Relaxed structures: AlAs0.5625Sb0.4375/AlAs on AlAs0.8125Sb0.1875(001)

Each layer is strained to the substrate's lattice, and an alloy is one quasirandom cell.

Bulk AlAs0.5625Sb0.4375, strained in its (001) plane (16 Al, 9 As and 7 Sb atoms), relaxed in r2SCAN+rVV10:
32
Lattice="8.1445 0 0 0 8.1445 0 0 0 11.9882" pbc="T T T"
Al 0.116 0.115 0.746
Al 0.025 3.967 0.84
Al 3.943 0 0.867
Al 4.06 4.063 0.956
As 1.987 0.036 2.319
Sb 6.141 0.024 2.295
As 2.002 4.039 2.308
As 6.151 4.027 2.308
Al 1.934 6.105 3.649
Al 2.024 2.045 3.753
Al 6.234 6.004 3.771
Al 6.112 2.12 3.873
As 0.045 2.051 5.215
As 4.019 2.054 5.205
As 0.062 6.092 5.22
Sb 4.037 6.098 5.219
Al 0.094 0.006 6.607
Al 0.11 4.066 6.626
Al 3.967 0.122 6.714
Al 3.952 3.957 6.734
As 1.993 0.04 8.179
Sb 6.137 0.045 8.183
As 1.992 4.034 8.183
Sb 6.138 4.032 8.183
Al 2.025 6.096 9.531
Al 1.934 2.052 9.649
Al 6.101 6.112 9.744
Al 6.237 2.037 9.867
As 0.08 2.065 11.271
Sb 4.024 2.057 11.263
Sb 0.059 6.091 11.266
Sb 3.999 6.081 11.268

A superlattice of the two layers (48 Al, 39 As and 9 Sb atoms), relaxed in r2SCAN:
96
Lattice="8.1445 0 0 0 8.1445 0 0 0 34.6996" pbc="T T T"
Al 0.082 0.022 0.721
Al 8.141 4.049 0.813
Al 4.077 4.071 0.844
Al 3.981 8.142 0.755
As 2.016 0.02 2.219
As 2.022 4.055 2.22
Sb 6.12 0.012 2.27
As 6.125 4.047 2.267
Al 1.963 6.106 3.59
Al 2.027 2.043 3.661
Al 6.213 6.002 3.749
Al 6.109 2.127 3.817
As 0.053 2.051 5.148
As 4.01 2.056 5.148
As 0.073 6.092 5.158
Sb 4.03 6.098 5.205
Al 0.095 0.007 6.556
Al 0.11 4.065 6.575
Al 3.964 0.133 6.678
Al 3.947 3.948 6.7
As 1.989 0.041 8.141
Sb 6.141 0.048 8.147
As 1.987 4.031 8.145
Sb 6.14 4.029 8.15
Al 2.023 6.095 9.496
Al 1.937 2.051 9.618
Al 6.098 6.113 9.718
Al 6.243 2.037 9.844
As 0.09 2.065 11.247
Sb 4.021 2.053 11.242
Sb 0.062 6.093 11.242
Sb 3.991 6.082 11.247
Al 0.126 0.119 12.719
Al 3.927 0 12.845
Al 0.035 3.965 12.808
Al 4.048 4.061 12.929
Sb 6.142 0.028 14.249
As 1.98 0.041 14.324
As 1.997 4.034 14.31
As 6.154 4.02 14.257
Al 6.245 5.999 15.708
Al 1.915 6.102 15.661
Al 2.025 2.046 15.784
Al 6.113 2.121 15.833
As 0.01 2.054 17.224
As 4.057 2.059 17.213
As 0.02 6.087 17.223
Sb 4.067 6.094 17.163
Al 8.142 0.005 18.614
Al 4.078 0.09 18.681
Al 4.054 3.99 18.719
Al 0.02 4.065 18.651
As 2.02 0.015 20.053
As 6.127 0.016 20.057
As 2.019 4.057 20.1
As 6.127 4.058 20.065
Al 2.017 2.026 21.49
Al 6.13 2.036 21.481
Al 2.036 6.118 21.461
Al 6.109 6.111 21.451
As 4.076 2.033 22.863
As 8.143 2.033 22.901
As 4.075 6.112 22.858
As 8.143 6.112 22.863
Al 4.075 -0.001 24.268
Al 0.001 4.081 24.277
Al 4.073 4.073 24.264
Al 8.143 8.137 24.281
As 2.04 4.075 25.673
As 6.106 4.075 25.673
As 2.04 8.142 25.674
As 6.106 8.142 25.673
Al 2.037 2.036 27.074
Al 6.108 2.034 27.072
Al 2.038 6.109 27.078
Al 6.107 6.111 27.075
As 4.075 2.032 28.476
As 8.142 2.032 28.475
As 4.075 6.112 28.474
As 8.143 6.112 28.477
Al 0.001 0 29.888
Al 4.08 4.075 29.866
Al 8.136 4.072 29.87
Al 4.072 8.142 29.884
As 2.039 4.075 31.245
As 6.105 4.075 31.283
As 2.04 8.141 31.293
As 6.106 8.141 31.291
Al 6.098 2.038 32.683
Al 2.048 2.061 32.659
Al 2.036 6.081 32.674
Al 6.107 6.106 32.698
As 0.013 2.06 34.048
As 4.061 2.058 34.092
As 0.011 6.084 34.09
As 4.059 6.083 34.094
